Relaxed surfaces of Sc5Se2S6 (P4332)

Miller indices refer to the conventional cell with roughly a = 10.5 Å. A slab's termination, or an adsorbate's site, needn't be the most stable one. Unless it was free, the lattice is the bulk crystal's, which may come from another functional.

A (310) slab with H added as an adsorbate (1 H, 72 S, 60 Sc and 24 Se atoms), relaxed in RPBE with the first 98 atoms held:
157
Lattice="10.669 0 0 0 33.7384 0 0 0 25.0237" pbc="T T F"
Se 1.746 17.753 5.39
S 9.741 24.849 5.882
S 6.438 17.95 6.213
S 1.35 1.645 6.292
Se 10.415 26.91 6.28
Sc 3.661 1.256 6.43
S 3.714 32.625 6.482
Sc 3.961 17.807 6.573
Se 3.803 24.49 6.691
Se 10.003 9.573 7.041
Sc 1.335 15.778 7.04
S 9.386 32.86 6.975
S 4.07 15.469 7.06
S 9.282 15.739 7.119
S 3.631 7.648 7.212
Sc 1.216 24.555 7.171
Sc 1.177 32.913 7.213
S 6.886 21.679 7.343
S 7.006 13.082 7.429
Sc 6.552 15.673 7.383
S 6.604 30.254 7.532
Sc 1.214 7.712 7.709
S 1.048 22.148 7.689
Sc 4.489 22.114 7.776
S 1.248 13.393 7.874
S 1.387 30.512 7.906
Sc 9.162 30.56 7.891
Sc 9.452 13.381 8.034
S 6.536 5.135 8.086
Sc 9.259 21.696 8.103
Sc 4.095 30.573 8.082
S 1.35 5.165 8.164
Sc 4.005 5.38 8.172
S 4.059 2.728 8.295
Se 9.452 27.88 8.327
Sc 6.735 19.2 8.405
S 4.131 19.691 8.455
S 4.115 28.064 8.625
Sc 1.24 2.621 8.744
S 9.332 19.353 8.682
S 9.337 2.581 8.845
Se 4.117 10.998 8.759
Sc 6.677 28.096 8.794
S 9.34 10.797 8.852
Sc 6.739 11.086 8.888
Sc 6.715 2.798 8.974
Se 6.693 25.502 9.179
Sc 4.045 25.389 9.282
Se 6.577 0.211 9.449
Se 1.364 16.817 9.42
Sc 9.221 0.025 9.456
S 1.195 0.066 9.526
Sc 9.398 16.736 9.525
S 1.428 25.272 9.535
S 6.803 16.869 9.563
Sc 4.047 8.576 9.678
S 6.634 8.47 9.79
Se 1.342 8.48 10.066
S 4.022 22.808 10.075
Sc 1.422 14.295 10.308
Sc 1.385 22.707 10.26
Se 9.251 31.203 10.349
S 9.466 14.137 10.44
S 9.45 22.618 10.351
Sc 1.251 31.21 10.439
S 4.058 6.014 10.534
Sc 6.708 6.046 10.483
Se 4.085 14.374 10.514
S 3.873 31.202 10.452
Sc 1.383 5.953 10.744
S 9.344 5.878 10.776
S 6.72 20.101 10.979
Sc 4.219 20.24 11.003
S 1.286 3.377 11.247
Sc 9.335 20.111 11.241
S 1.554 20.347 11.222
S 1.407 28.626 11.202
Sc 3.992 28.655 11.166
S 6.741 3.426 11.322
S 6.888 11.705 11.302
Sc 4 11.94 11.283
S 6.621 28.674 11.277
Sc 9.326 3.396 11.357
Sc 9.553 11.812 11.521
S 1.386 11.951 11.545
S 4.009 26.174 11.748
Sc 6.717 26.099 11.779
Se 9.42 17.678 12.009
Sc 1.373 26.005 12.041
S 9.392 26.038 11.99
Sc 6.585 0.841 12.085
S 9.208 0.85 12.072
S 4.131 17.914 12.084
Se 3.917 0.848 12.175
S 4.116 9.434 12.173
Sc 6.756 17.757 12.216
Sc 6.719 9.345 12.263
S 9.357 9.244 12.449
S 1.301 23.594 12.733
Se 6.626 23.678 12.817
Sc 9.346 23.502 12.907
S 6.76 6.79 12.991
S 1.47 15.208 12.955
Sc 4.056 15.393 12.976
S 6.553 32.036 12.986
Se 1.27 31.882 13.052
Sc 3.902 32.034 13.057
Sc 9.381 6.64 13.246
Se 6.707 15.23 13.192
Se 1.355 6.563 13.34
S 4.024 21.135 13.446
Sc 1.426 29.292 13.546
Sc 1.532 21.025 13.574
Sc 1.348 3.959 13.729
Se 9.501 21.055 13.745
S 4.04 29.5 13.673
S 3.994 12.702 13.842
Sc 6.619 29.503 13.757
S 9.452 4.004 13.898
S 9.461 12.359 14.048
Sc 1.415 12.865 14.11
Se 4.118 4.195 14.194
Sc 9.444 26.789 14.324
S 9.487 29.432 14.253
Sc 9.429 1.484 14.443
Sc 3.922 10.351 14.42
Sc 4.1 18.826 14.409
S 1.29 26.96 14.414
S 6.817 27.057 14.376
Sc 3.84 1.498 14.629
S 6.725 1.569 14.612
S 6.592 18.706 14.63
Sc 9.826 9.925 14.746
S 6.389 9.927 14.831
S 1.274 1.815 14.988
Sc 1.277 16.469 15.123
S 1.681 19.004 15.11
S 1.549 10.403 15.189
Sc 6.786 24.67 15.18
Sc 6.529 32.905 15.314
Sc 6.544 7.513 15.351
S 3.944 16.355 15.397
S 9.41 16.716 15.408
S 9.219 24.562 15.375
Sc 6.563 16.399 15.488
S 4.068 32.95 15.548
Sc 9.289 14.349 15.748
Se 9.133 7.572 15.838
Sc 9.029 30.843 16.145
S 9.059 33.214 16.065
Se 5.037 5.193 16.241
S 6.717 30.458 16.225
S 1.032 14.161 16.273
H 4.135 24.214 16.294
S 4.367 7.268 16.59
Se 5.292 24.087 17.218
Se 7.316 14.651 17.347

A (310) slab with H added as an adsorbate (1 H, 72 S, 60 Sc and 24 Se atoms), relaxed in RPBE with the first 98 atoms held:
157
Lattice="10.669 0 0 0 33.7384 0 0 0 25.0237" pbc="T T F"
Se 1.746 17.753 5.39
S 9.741 24.849 5.882
S 6.438 17.95 6.213
S 1.35 1.645 6.292
Se 10.415 26.91 6.28
Sc 3.661 1.256 6.43
S 3.714 32.625 6.482
Sc 3.961 17.807 6.573
Se 3.803 24.49 6.691
Se 10.003 9.573 7.041
Sc 1.335 15.778 7.04
S 9.386 32.86 6.975
S 4.07 15.469 7.06
S 9.282 15.739 7.119
S 3.631 7.648 7.212
Sc 1.216 24.555 7.171
Sc 1.177 32.913 7.213
S 6.886 21.679 7.343
S 7.006 13.082 7.429
Sc 6.552 15.673 7.383
S 6.604 30.254 7.532
Sc 1.214 7.712 7.709
S 1.048 22.148 7.689
Sc 4.489 22.114 7.776
S 1.248 13.393 7.874
S 1.387 30.512 7.906
Sc 9.162 30.56 7.891
Sc 9.452 13.381 8.034
S 6.536 5.135 8.086
Sc 9.259 21.696 8.103
Sc 4.095 30.573 8.082
S 1.35 5.165 8.164
Sc 4.005 5.38 8.172
S 4.059 2.728 8.295
Se 9.452 27.88 8.327
Sc 6.735 19.2 8.405
S 4.131 19.691 8.455
S 4.115 28.064 8.625
Sc 1.24 2.621 8.744
S 9.332 19.353 8.682
S 9.337 2.581 8.845
Se 4.117 10.998 8.759
Sc 6.677 28.096 8.794
S 9.34 10.797 8.852
Sc 6.739 11.086 8.888
Sc 6.715 2.798 8.974
Se 6.693 25.502 9.179
Sc 4.045 25.389 9.282
Se 6.577 0.211 9.449
Se 1.364 16.817 9.42
Sc 9.221 0.025 9.456
S 1.195 0.066 9.526
Sc 9.398 16.736 9.525
S 1.428 25.272 9.535
S 6.803 16.869 9.563
Sc 4.047 8.576 9.678
S 6.634 8.47 9.79
Se 1.342 8.48 10.066
S 4.022 22.808 10.075
Sc 1.422 14.295 10.308
Sc 1.385 22.707 10.26
Se 9.251 31.203 10.349
S 9.466 14.137 10.44
S 9.45 22.618 10.351
Sc 1.251 31.21 10.439
S 4.058 6.014 10.534
Sc 6.708 6.046 10.483
Se 4.085 14.374 10.514
S 3.873 31.202 10.452
Sc 1.383 5.953 10.744
S 9.344 5.878 10.776
S 6.72 20.101 10.979
Sc 4.219 20.24 11.003
S 1.286 3.377 11.247
Sc 9.335 20.111 11.241
S 1.554 20.347 11.222
S 1.407 28.626 11.202
Sc 3.992 28.655 11.166
S 6.741 3.426 11.322
S 6.888 11.705 11.302
Sc 4 11.94 11.283
S 6.621 28.674 11.277
Sc 9.326 3.396 11.357
Sc 9.553 11.812 11.521
S 1.386 11.951 11.545
S 4.009 26.174 11.748
Sc 6.717 26.099 11.779
Se 9.42 17.678 12.009
Sc 1.373 26.005 12.041
S 9.392 26.038 11.99
Sc 6.585 0.841 12.085
S 9.208 0.85 12.072
S 4.131 17.914 12.084
Se 3.917 0.848 12.175
S 4.116 9.434 12.173
Sc 6.756 17.757 12.216
Sc 6.719 9.345 12.263
S 9.357 9.244 12.449
Se 6.677 23.568 12.461
S 1.297 23.575 12.734
Sc 9.375 23.483 12.85
S 6.731 6.787 12.983
S 1.474 15.193 12.961
Sc 4.054 15.225 13.034
S 6.528 31.979 13
Se 1.239 31.837 13.075
Sc 3.885 32.043 13.081
Se 6.712 15.238 13.154
Se 1.341 6.548 13.348
Sc 9.344 6.652 13.263
Sc 1.401 20.982 13.628
Sc 1.382 29.257 13.551
Sc 1.364 3.958 13.723
S 4.005 21.257 13.671
S 4 29.469 13.678
Se 9.451 21.048 13.759
Sc 6.567 29.45 13.783
S 9.458 3.984 13.893
S 3.972 12.672 13.869
S 9.414 12.437 14.011
Se 4.181 4.169 14.08
Sc 1.377 12.792 14.112
S 9.398 29.32 14.241
Sc 9.442 1.489 14.443
Sc 9.341 26.679 14.352
S 1.202 26.908 14.432
S 6.685 26.884 14.358
Sc 3.886 10.264 14.529
Sc 4.097 18.681 14.469
Sc 3.851 1.519 14.639
S 6.727 1.539 14.607
S 6.569 18.691 14.642
S 6.614 10.007 14.717
Sc 9.548 9.964 14.752
Sc 6.548 24.351 14.815
S 1.288 1.815 15.003
S 1.4 10.375 15.051
Sc 1.239 16.381 15.133
S 1.664 18.972 15.086
Sc 6.389 7.542 15.338
S 8.965 24.4 15.309
Sc 6.515 32.887 15.313
S 3.95 16.32 15.423
Sc 6.64 16.343 15.482
S 9.393 16.639 15.455
Se 4.654 22.488 15.481
S 4.056 32.937 15.546
Se 8.995 7.534 15.827
Sc 9.287 14.276 15.848
S 9.054 33.165 16.038
Se 4.814 5.253 16.092
Sc 8.994 30.801 16.103
S 6.683 30.408 16.233
S 1.047 14.116 16.301
S 4.431 8.758 16.597
H 3.379 7.92 16.757
Se 7.176 14.48 17.278

A (310) slab with H added as an adsorbate (1 H, 72 S, 60 Sc and 24 Se atoms), relaxed in RPBE with the first 98 atoms held:
157
Lattice="10.669 0 0 0 33.7384 0 0 0 25.0237" pbc="T T F"
Se 1.746 17.753 5.39
S 9.741 24.849 5.882
S 6.438 17.95 6.213
S 1.35 1.645 6.292
Se 10.415 26.91 6.28
Sc 3.661 1.256 6.43
S 3.714 32.625 6.482
Sc 3.961 17.807 6.573
Se 3.803 24.49 6.691
Se 10.003 9.573 7.041
Sc 1.335 15.778 7.04
S 9.386 32.86 6.975
S 4.07 15.469 7.06
S 9.282 15.739 7.119
S 3.631 7.648 7.212
Sc 1.216 24.555 7.171
Sc 1.177 32.913 7.213
S 6.886 21.679 7.343
S 7.006 13.082 7.429
Sc 6.552 15.673 7.383
S 6.604 30.254 7.532
Sc 1.214 7.712 7.709
S 1.048 22.148 7.689
Sc 4.489 22.114 7.776
S 1.248 13.393 7.874
S 1.387 30.512 7.906
Sc 9.162 30.56 7.891
Sc 9.452 13.381 8.034
S 6.536 5.135 8.086
Sc 9.259 21.696 8.103
Sc 4.095 30.573 8.082
S 1.35 5.165 8.164
Sc 4.005 5.38 8.172
S 4.059 2.728 8.295
Se 9.452 27.88 8.327
Sc 6.735 19.2 8.405
S 4.131 19.691 8.455
S 4.115 28.064 8.625
Sc 1.24 2.621 8.744
S 9.332 19.353 8.682
S 9.337 2.581 8.845
Se 4.117 10.998 8.759
Sc 6.677 28.096 8.794
S 9.34 10.797 8.852
Sc 6.739 11.086 8.888
Sc 6.715 2.798 8.974
Se 6.693 25.502 9.179
Sc 4.045 25.389 9.282
Se 6.577 0.211 9.449
Se 1.364 16.817 9.42
Sc 9.221 0.025 9.456
S 1.195 0.066 9.526
Sc 9.398 16.736 9.525
S 1.428 25.272 9.535
S 6.803 16.869 9.563
Sc 4.047 8.576 9.678
S 6.634 8.47 9.79
Se 1.342 8.48 10.066
S 4.022 22.808 10.075
Sc 1.422 14.295 10.308
Sc 1.385 22.707 10.26
Se 9.251 31.203 10.349
S 9.466 14.137 10.44
S 9.45 22.618 10.351
Sc 1.251 31.21 10.439
S 4.058 6.014 10.534
Sc 6.708 6.046 10.483
Se 4.085 14.374 10.514
S 3.873 31.202 10.452
Sc 1.383 5.953 10.744
S 9.344 5.878 10.776
S 6.72 20.101 10.979
Sc 4.219 20.24 11.003
S 1.286 3.377 11.247
Sc 9.335 20.111 11.241
S 1.554 20.347 11.222
S 1.407 28.626 11.202
Sc 3.992 28.655 11.166
S 6.741 3.426 11.322
S 6.888 11.705 11.302
Sc 4 11.94 11.283
S 6.621 28.674 11.277
Sc 9.326 3.396 11.357
Sc 9.553 11.812 11.521
S 1.386 11.951 11.545
S 4.009 26.174 11.748
Sc 6.717 26.099 11.779
Se 9.42 17.678 12.009
Sc 1.373 26.005 12.041
S 9.392 26.038 11.99
Sc 6.585 0.841 12.085
S 9.208 0.85 12.072
S 4.131 17.914 12.084
Se 3.917 0.848 12.175
S 4.116 9.434 12.173
Sc 6.756 17.757 12.216
Sc 6.719 9.345 12.263
S 9.357 9.244 12.449
Se 6.676 23.563 12.468
S 1.29 23.568 12.738
Sc 9.361 23.496 12.849
S 1.512 15.226 12.939
S 6.734 6.823 13.022
Sc 4.088 15.143 13.02
S 6.521 31.976 13.012
Se 1.225 31.828 13.072
Sc 3.875 32.067 13.085
Se 1.325 6.556 13.328
Sc 9.357 6.613 13.272
Se 6.798 15.242 13.3
Sc 1.388 21.028 13.609
S 4.001 21.291 13.638
Sc 1.382 29.262 13.552
S 3.993 29.466 13.675
Sc 1.375 3.933 13.75
Se 9.447 21.043 13.755
Sc 6.547 29.475 13.787
S 9.423 4.001 13.898
S 3.968 12.662 13.873
S 9.419 12.438 13.979
Sc 1.372 12.792 14.11
S 9.398 29.315 14.264
Sc 9.4 1.499 14.446
Se 3.937 4.134 14.407
Sc 4.084 18.761 14.429
Sc 9.341 26.691 14.353
S 1.2 26.895 14.427
S 6.683 26.877 14.357
Sc 3.934 10.181 14.521
S 6.7 1.545 14.605
Sc 3.78 1.534 14.655
Sc 9.616 9.964 14.744
S 6.592 10.134 14.699
S 6.535 18.696 14.669
Sc 6.552 24.366 14.817
S 1.199 1.722 14.946
S 1.444 10.437 15.094
Sc 1.363 16.426 15.069
S 1.689 19.016 15.105
S 8.965 24.397 15.307
Sc 6.485 32.903 15.324
Sc 6.506 7.72 15.358
S 3.898 16.333 15.434
Sc 9.118 14.444 15.546
S 9.44 17.005 15.508
Se 4.673 22.453 15.485
Sc 6.421 16.385 15.582
S 4.028 32.931 15.553
Se 9.092 7.606 15.856
Sc 8.962 30.812 16.115
S 9.012 33.169 16.068
S 0.85 14.236 16.221
S 6.653 30.402 16.235
Se 4.528 6.096 16.294
S 4.3 8.352 16.486
H 9.582 16.929 16.858
Se 7.289 14.589 17.242

A (310) slab (72 S, 60 Sc and 24 Se atoms), relaxed in RPBE with the first 98 atoms held:
156
Lattice="10.669 0 0 0 33.7384 0 0 0 25.0237" pbc="T T F"
Se 1.746 17.753 5.39
S 9.741 24.849 5.882
S 6.438 17.95 6.213
S 1.35 1.645 6.292
Se 10.415 26.91 6.28
Sc 3.661 1.256 6.43
S 3.714 32.625 6.482
Sc 3.961 17.807 6.573
Se 3.803 24.49 6.691
Se 10.003 9.573 7.041
Sc 1.335 15.778 7.04
S 9.386 32.86 6.975
S 4.07 15.469 7.06
S 9.282 15.739 7.119
S 3.631 7.648 7.212
Sc 1.216 24.555 7.171
Sc 1.177 32.913 7.213
S 6.886 21.679 7.343
S 7.006 13.082 7.429
Sc 6.552 15.673 7.383
S 6.604 30.254 7.532
Sc 1.214 7.712 7.709
S 1.048 22.148 7.689
Sc 4.489 22.114 7.776
S 1.248 13.393 7.874
S 1.387 30.512 7.906
Sc 9.162 30.56 7.891
Sc 9.452 13.381 8.034
S 6.536 5.135 8.086
Sc 9.259 21.696 8.103
Sc 4.095 30.573 8.082
S 1.35 5.165 8.164
Sc 4.005 5.38 8.172
S 4.059 2.728 8.295
Se 9.452 27.88 8.327
Sc 6.735 19.2 8.405
S 4.131 19.691 8.455
S 4.115 28.064 8.625
Sc 1.24 2.621 8.744
S 9.332 19.353 8.682
S 9.337 2.581 8.845
Se 4.117 10.998 8.759
Sc 6.677 28.096 8.794
S 9.34 10.797 8.852
Sc 6.739 11.086 8.888
Sc 6.715 2.798 8.974
Se 6.693 25.502 9.179
Sc 4.045 25.389 9.282
Se 6.577 0.211 9.449
Se 1.364 16.817 9.42
Sc 9.221 0.025 9.456
S 1.195 0.066 9.526
Sc 9.398 16.736 9.525
S 1.428 25.272 9.535
S 6.803 16.869 9.563
Sc 4.047 8.576 9.678
S 6.634 8.47 9.79
Se 1.342 8.48 10.066
S 4.022 22.808 10.075
Sc 1.422 14.295 10.308
Sc 1.385 22.707 10.26
Se 9.251 31.203 10.349
S 9.466 14.137 10.44
S 9.45 22.618 10.351
Sc 1.251 31.21 10.439
S 4.058 6.014 10.534
Sc 6.708 6.046 10.483
Se 4.085 14.374 10.514
S 3.873 31.202 10.452
Sc 1.383 5.953 10.744
S 9.344 5.878 10.776
S 6.72 20.101 10.979
Sc 4.219 20.24 11.003
S 1.286 3.377 11.247
Sc 9.335 20.111 11.241
S 1.554 20.347 11.222
S 1.407 28.626 11.202
Sc 3.992 28.655 11.166
S 6.741 3.426 11.322
S 6.888 11.705 11.302
Sc 4 11.94 11.283
S 6.621 28.674 11.277
Sc 9.326 3.396 11.357
Sc 9.553 11.812 11.521
S 1.386 11.951 11.545
S 4.009 26.174 11.748
Sc 6.717 26.099 11.779
Se 9.42 17.678 12.009
Sc 1.373 26.005 12.041
S 9.392 26.038 11.99
Sc 6.585 0.841 12.085
S 9.208 0.85 12.072
S 4.131 17.914 12.084
Se 3.917 0.848 12.175
S 4.116 9.434 12.173
Sc 6.756 17.757 12.216
Sc 6.719 9.345 12.263
S 9.357 9.244 12.449
Se 6.677 23.571 12.459
S 1.3 23.58 12.734
Sc 9.381 23.477 12.847
S 6.761 6.781 12.99
S 1.469 15.183 12.96
Sc 4.064 15.314 12.998
S 6.529 31.985 12.998
Se 6.7 15.234 13.106
Se 1.243 31.841 13.073
Sc 3.886 32.027 13.069
Sc 9.38 6.658 13.245
Se 1.358 6.55 13.346
Sc 1.379 29.255 13.55
Sc 1.404 20.967 13.634
Sc 1.344 3.954 13.729
S 4.005 21.253 13.672
S 4.002 29.47 13.678
S 3.996 12.697 13.842
Se 9.452 21.052 13.765
Sc 6.573 29.435 13.78
S 9.45 3.988 13.899
S 9.466 12.362 14.066
Sc 1.401 12.849 14.119
Se 4.115 4.174 14.198
S 9.394 29.323 14.228
Sc 9.433 1.477 14.442
Sc 3.923 10.35 14.422
Sc 9.341 26.673 14.351
S 1.202 26.916 14.436
S 6.685 26.886 14.36
Sc 4.118 18.672 14.488
Sc 3.836 1.492 14.632
S 6.718 1.539 14.617
Sc 9.82 9.937 14.748
S 6.582 18.659 14.651
S 6.387 9.911 14.83
Sc 6.55 24.343 14.815
S 1.269 1.797 14.989
Sc 1.216 16.381 15.14
S 1.673 18.971 15.097
S 1.55 10.374 15.182
S 8.967 24.403 15.312
Sc 6.511 32.878 15.311
Sc 6.548 7.504 15.35
S 3.949 16.312 15.406
Sc 6.663 16.275 15.485
S 9.407 16.589 15.464
Se 4.668 22.48 15.482
S 4.051 32.93 15.548
Se 9.133 7.563 15.834
Sc 9.294 14.249 15.942
S 9.048 33.165 16.042
Sc 8.997 30.796 16.094
Se 5.059 5.161 16.247
S 6.686 30.407 16.231
S 1.101 14.104 16.31
S 4.386 7.228 16.619
Se 7.089 14.309 17.143

A (310) slab with OH added as an adsorbate (1 H, 1 O, 72 S, 60 Sc and 24 Se atoms), relaxed in RPBE with the first 98 atoms held:
158
Lattice="10.669 0 0 0 33.7384 0 0 0 25.0237" pbc="T T F"
Se 1.746 17.753 5.39
S 9.741 24.849 5.882
S 6.438 17.95 6.213
S 1.35 1.645 6.292
Se 10.415 26.91 6.28
Sc 3.661 1.256 6.43
S 3.714 32.625 6.482
Sc 3.961 17.807 6.573
Se 3.803 24.49 6.691
Se 10.003 9.573 7.041
Sc 1.335 15.778 7.04
S 9.386 32.86 6.975
S 4.07 15.469 7.06
S 9.282 15.739 7.119
S 3.631 7.648 7.212
Sc 1.216 24.555 7.171
Sc 1.177 32.913 7.213
S 6.886 21.679 7.343
S 7.006 13.082 7.429
Sc 6.552 15.673 7.383
S 6.604 30.254 7.532
Sc 1.214 7.712 7.709
S 1.048 22.148 7.689
Sc 4.489 22.114 7.776
S 1.248 13.393 7.874
S 1.387 30.512 7.906
Sc 9.162 30.56 7.891
Sc 9.452 13.381 8.034
S 6.536 5.135 8.086
Sc 9.259 21.696 8.103
Sc 4.095 30.573 8.082
S 1.35 5.165 8.164
Sc 4.005 5.38 8.172
S 4.059 2.728 8.295
Se 9.452 27.88 8.327
Sc 6.735 19.2 8.405
S 4.131 19.691 8.455
S 4.115 28.064 8.625
Sc 1.24 2.621 8.744
S 9.332 19.353 8.682
S 9.337 2.581 8.845
Se 4.117 10.998 8.759
Sc 6.677 28.096 8.794
S 9.34 10.797 8.852
Sc 6.739 11.086 8.888
Sc 6.715 2.798 8.974
Se 6.693 25.502 9.179
Sc 4.045 25.389 9.282
Se 6.577 0.211 9.449
Se 1.364 16.817 9.42
Sc 9.221 0.025 9.456
S 1.195 0.066 9.526
Sc 9.398 16.736 9.525
S 1.428 25.272 9.535
S 6.803 16.869 9.563
Sc 4.047 8.576 9.678
S 6.634 8.47 9.79
Se 1.342 8.48 10.066
S 4.022 22.808 10.075
Sc 1.422 14.295 10.308
Sc 1.385 22.707 10.26
Se 9.251 31.203 10.349
S 9.466 14.137 10.44
S 9.45 22.618 10.351
Sc 1.251 31.21 10.439
S 4.058 6.014 10.534
Sc 6.708 6.046 10.483
Se 4.085 14.374 10.514
S 3.873 31.202 10.452
Sc 1.383 5.953 10.744
S 9.344 5.878 10.776
S 6.72 20.101 10.979
Sc 4.219 20.24 11.003
S 1.286 3.377 11.247
Sc 9.335 20.111 11.241
S 1.554 20.347 11.222
S 1.407 28.626 11.202
Sc 3.992 28.655 11.166
S 6.741 3.426 11.322
S 6.888 11.705 11.302
Sc 4 11.94 11.283
S 6.621 28.674 11.277
Sc 9.326 3.396 11.357
Sc 9.553 11.812 11.521
S 1.386 11.951 11.545
S 4.009 26.174 11.748
Sc 6.717 26.099 11.779
Se 9.42 17.678 12.009
Sc 1.373 26.005 12.041
S 9.392 26.038 11.99
Sc 6.585 0.841 12.085
S 9.208 0.85 12.072
S 4.131 17.914 12.084
Se 3.917 0.848 12.175
S 4.116 9.434 12.173
Sc 6.756 17.757 12.216
Sc 6.719 9.345 12.263
S 9.357 9.244 12.449
Se 6.681 23.558 12.485
S 1.297 23.545 12.734
Sc 9.362 23.518 12.865
S 6.761 6.806 12.993
S 1.476 15.188 12.965
Sc 4.06 15.287 13.005
Se 1.205 31.889 13.046
S 6.55 32.019 12.957
Se 6.71 15.227 13.149
Sc 3.914 32.011 13.105
Se 1.358 6.583 13.327
Sc 9.392 6.595 13.256
Sc 1.383 21.016 13.611
S 9.312 29.229 13.556
Sc 1.388 3.956 13.729
Se 9.45 21.029 13.748
S 4.016 21.248 13.664
Sc 1.384 29.262 13.733
S 4.032 29.492 13.685
S 3.997 12.676 13.848
Sc 6.709 29.477 13.794
S 9.476 4.033 13.898
S 9.466 12.367 14.057
Sc 1.415 12.819 14.119
Se 4.148 4.232 14.185
Sc 9.34 26.744 14.323
Sc 9.469 1.489 14.448
Sc 3.937 10.288 14.439
S 1.184 26.837 14.428
S 6.674 26.872 14.366
Sc 4.093 18.696 14.476
Sc 3.95 1.471 14.639
S 6.713 1.545 14.6
S 6.571 18.68 14.645
Sc 9.803 9.906 14.742
S 6.43 9.976 14.808
Sc 6.572 24.39 14.83
S 1.344 1.842 14.979
Sc 1.247 16.405 15.131
S 1.664 18.967 15.082
S 1.547 10.395 15.179
Sc 6.528 7.552 15.337
S 8.971 24.404 15.291
Sc 9.665 30.983 15.276
Sc 6.68 32.815 15.318
S 3.953 16.316 15.413
S 9.39 16.622 15.438
Sc 6.639 16.337 15.475
Se 4.667 22.425 15.491
S 4.168 32.909 15.555
O 0.742 30.051 15.74
Sc 9.306 14.259 15.847
Se 9.117 7.581 15.851
S 9.175 33.31 15.992
S 7.292 30.435 16.052
Se 4.889 5.354 16.22
S 1.068 14.127 16.302
H 1.437 30.498 16.253
S 4.244 7.474 16.407
Se 7.207 14.491 17.289

A (310) slab with OH added as an adsorbate (1 H, 1 O, 72 S, 60 Sc and 24 Se atoms), relaxed in RPBE with the first 98 atoms held:
158
Lattice="10.669 0 0 0 33.7384 0 0 0 25.0237" pbc="T T F"
Se 1.746 17.753 5.39
S 9.741 24.849 5.882
S 6.438 17.95 6.213
S 1.35 1.645 6.292
Se 10.415 26.91 6.28
Sc 3.661 1.256 6.43
S 3.714 32.625 6.482
Sc 3.961 17.807 6.573
Se 3.803 24.49 6.691
Se 10.003 9.573 7.041
Sc 1.335 15.778 7.04
S 9.386 32.86 6.975
S 4.07 15.469 7.06
S 9.282 15.739 7.119
S 3.631 7.648 7.212
Sc 1.216 24.555 7.171
Sc 1.177 32.913 7.213
S 6.886 21.679 7.343
S 7.006 13.082 7.429
Sc 6.552 15.673 7.383
S 6.604 30.254 7.532
Sc 1.214 7.712 7.709
S 1.048 22.148 7.689
Sc 4.489 22.114 7.776
S 1.248 13.393 7.874
S 1.387 30.512 7.906
Sc 9.162 30.56 7.891
Sc 9.452 13.381 8.034
S 6.536 5.135 8.086
Sc 9.259 21.696 8.103
Sc 4.095 30.573 8.082
S 1.35 5.165 8.164
Sc 4.005 5.38 8.172
S 4.059 2.728 8.295
Se 9.452 27.88 8.327
Sc 6.735 19.2 8.405
S 4.131 19.691 8.455
S 4.115 28.064 8.625
Sc 1.24 2.621 8.744
S 9.332 19.353 8.682
S 9.337 2.581 8.845
Se 4.117 10.998 8.759
Sc 6.677 28.096 8.794
S 9.34 10.797 8.852
Sc 6.739 11.086 8.888
Sc 6.715 2.798 8.974
Se 6.693 25.502 9.179
Sc 4.045 25.389 9.282
Se 6.577 0.211 9.449
Se 1.364 16.817 9.42
Sc 9.221 0.025 9.456
S 1.195 0.066 9.526
Sc 9.398 16.736 9.525
S 1.428 25.272 9.535
S 6.803 16.869 9.563
Sc 4.047 8.576 9.678
S 6.634 8.47 9.79
Se 1.342 8.48 10.066
S 4.022 22.808 10.075
Sc 1.422 14.295 10.308
Sc 1.385 22.707 10.26
Se 9.251 31.203 10.349
S 9.466 14.137 10.44
S 9.45 22.618 10.351
Sc 1.251 31.21 10.439
S 4.058 6.014 10.534
Sc 6.708 6.046 10.483
Se 4.085 14.374 10.514
S 3.873 31.202 10.452
Sc 1.383 5.953 10.744
S 9.344 5.878 10.776
S 6.72 20.101 10.979
Sc 4.219 20.24 11.003
S 1.286 3.377 11.247
Sc 9.335 20.111 11.241
S 1.554 20.347 11.222
S 1.407 28.626 11.202
Sc 3.992 28.655 11.166
S 6.741 3.426 11.322
S 6.888 11.705 11.302
Sc 4 11.94 11.283
S 6.621 28.674 11.277
Sc 9.326 3.396 11.357
Sc 9.553 11.812 11.521
S 1.386 11.951 11.545
S 4.009 26.174 11.748
Sc 6.717 26.099 11.779
Se 9.42 17.678 12.009
Sc 1.373 26.005 12.041
S 9.392 26.038 11.99
Sc 6.585 0.841 12.085
S 9.208 0.85 12.072
S 4.131 17.914 12.084
Se 3.917 0.848 12.175
S 4.116 9.434 12.173
Sc 6.756 17.757 12.216
Sc 6.719 9.345 12.263
S 9.357 9.244 12.449
Se 6.685 23.558 12.488
S 1.299 23.552 12.736
Sc 9.364 23.52 12.869
S 6.752 6.807 12.994
S 1.478 15.187 12.965
Sc 4.061 15.274 13.009
S 6.529 32.002 12.966
Se 1.237 31.846 13.057
Sc 3.892 32.015 13.098
Se 6.712 15.227 13.153
Se 1.342 6.571 13.333
Sc 9.382 6.573 13.267
Sc 1.386 21.015 13.612
Sc 1.354 29.262 13.563
Sc 1.344 3.938 13.735
Se 9.453 21.033 13.749
S 4.016 21.251 13.664
S 3.995 29.472 13.663
Sc 6.645 29.505 13.837
S 9.445 4.006 13.9
S 3.995 12.667 13.851
S 9.463 12.37 14.053
Sc 1.414 12.813 14.118
S 9.35 29.323 14.074
Se 4.105 4.255 14.197
Sc 3.937 10.27 14.444
Sc 9.352 26.751 14.35
S 1.21 26.885 14.411
S 6.677 26.87 14.351
Sc 9.425 1.42 14.481
Sc 4.093 18.695 14.474
Sc 3.912 1.488 14.632
S 6.687 1.557 14.588
S 6.571 18.683 14.643
Sc 9.787 9.904 14.742
S 6.439 9.987 14.801
Sc 6.578 24.396 14.831
S 1.294 1.822 14.984
Sc 1.25 16.403 15.13
S 1.664 18.968 15.08
S 1.537 10.395 15.171
Sc 6.523 7.564 15.335
S 8.98 24.41 15.299
Sc 6.579 32.834 15.317
S 3.954 16.317 15.415
S 9.392 16.627 15.434
Sc 6.638 16.342 15.477
Se 4.662 22.438 15.486
S 4.077 32.949 15.537
Sc 9.305 14.263 15.838
Se 9.107 7.577 15.854
S 9.038 33.23 16.033
Se 4.84 5.398 16.22
S 6.74 30.415 16.188
Sc 9.203 30.74 16.173
S 1.064 14.127 16.301
S 4.222 7.533 16.377
Se 7.216 14.505 17.296
O 10.285 29.995 17.503
H 0.083 29.822 18.327
